Relaxed structures from a DFT study of the aqueous oxidation of the Si-Si bond of SiH(OH)-SiH2 in the ring SiH(OH)(SiH2)4 (a cluster model of amorphous silicon) by HO2⁻; 3 further explicit waters, multistep oxidation

They can include metastable forms and fragments. Learned potentials proposed many of the starting structures.

The reactants' complex (17 H, 6 O and 5 Si atoms, charge -1, singlet), relaxed in B3LYP-D4 in a continuum of water:
28
pbc="F F F"
O -0.124 0.153 -1.698
Si 0.13 1.543 -0.904
Si 2.094 1.578 0.423
Si 1.553 0.511 2.457
Si -0.811 0.527 2.563
Si -1.476 1.931 0.794
O 1.634 -1.725 -1.652
O 1.96 -1.749 -0.243
O -0.25 -3.038 0.631
O -1.961 -1.476 -0.775
O -0.793 0.144 -4.268
H 0.961 -0.959 -1.703
H 0.16 2.723 -1.828
H 3.324 1.031 -0.212
H 2.379 3.007 0.763
H 2.105 1.269 3.617
H 2.081 -0.876 2.548
H -1.295 0.996 3.893
H -1.337 -0.852 2.364
H -1.353 3.338 1.28
H -2.896 1.717 0.394
H 1.189 -2.247 0.146
H -0.421 -2.86 1.568
H -0.935 -2.507 0.142
H -1.284 -0.838 -1.163
H -2.357 -1.924 -1.538
H -1.722 0.412 -4.302
H -0.556 0.171 -3.296

The products' complex (17 H, 6 O and 5 Si atoms, charge -1, singlet), relaxed in B3LYP-D4 in a continuum of water:
28
pbc="F F F"
O -0.247 0.844 1.149
Si 0.021 -0.66 1.627
Si -1.559 -2.138 0.671
Si -1.01 -2.33 -1.607
Si 1.257 -2.943 -1.661
Si 2.404 -1.459 -0.238
O 1.515 -1.224 1.134
O 1.655 2.511 0.369
O -1.983 1.587 -0.687
O -0.463 3.963 -0.799
O -1.14 2.878 2.633
H -1.078 3.198 -0.84
H 0.068 -0.796 3.112
H -1.467 -3.503 1.268
H -2.965 -1.674 0.844
H -1.863 -3.299 -2.351
H -1.154 -1.002 -2.268
H 1.392 -4.332 -1.136
H 1.833 -2.914 -3.035
H 2.626 -0.16 -0.931
H 3.73 -1.988 0.174
H 0.985 1.827 0.673
H -1.331 1.237 -0.007
H -1.834 1.047 -1.477
H 0.353 3.562 -0.426
H 2.187 2.056 -0.3
H -1.123 3.614 2.004
H -0.809 2.098 2.105

An intermediate (17 H, 6 O and 5 Si atoms, charge -1, singlet), relaxed in B3LYP-D4 in a continuum of water:
28
pbc="F F F"
O -0.885 -1.753 1.636
Si -0.495 -0.917 0.184
Si 1.63 -0.419 -0.748
Si 1.091 0.324 -2.926
Si -1.165 -0.232 -3.311
Si -2.184 -0.033 -1.196
O -1.383 0.84 2.183
O -0.266 0.582 1.27
O 1.81 0.898 2.992
O 0.064 3 0.001
O 1.099 -1.769 3.629
H -1.189 -2.661 1.489
H -0.494 -2.232 -0.655
H 2.505 0.606 -0.105
H 2.444 -1.666 -0.844
H 1.197 1.811 -2.949
H 2.001 -0.192 -3.989
H -1.258 -1.638 -3.797
H -1.768 0.631 -4.367
H -3.444 -0.835 -1.176
H -2.58 1.392 -0.983
H 1.092 0.82 2.313
H 2.628 0.956 2.477
H 1.46 -0.865 3.508
H -0.073 2.132 0.449
H -0.698 3.09 -0.59
H 0.39 -1.817 2.951
H -1.529 -0.054 2.552
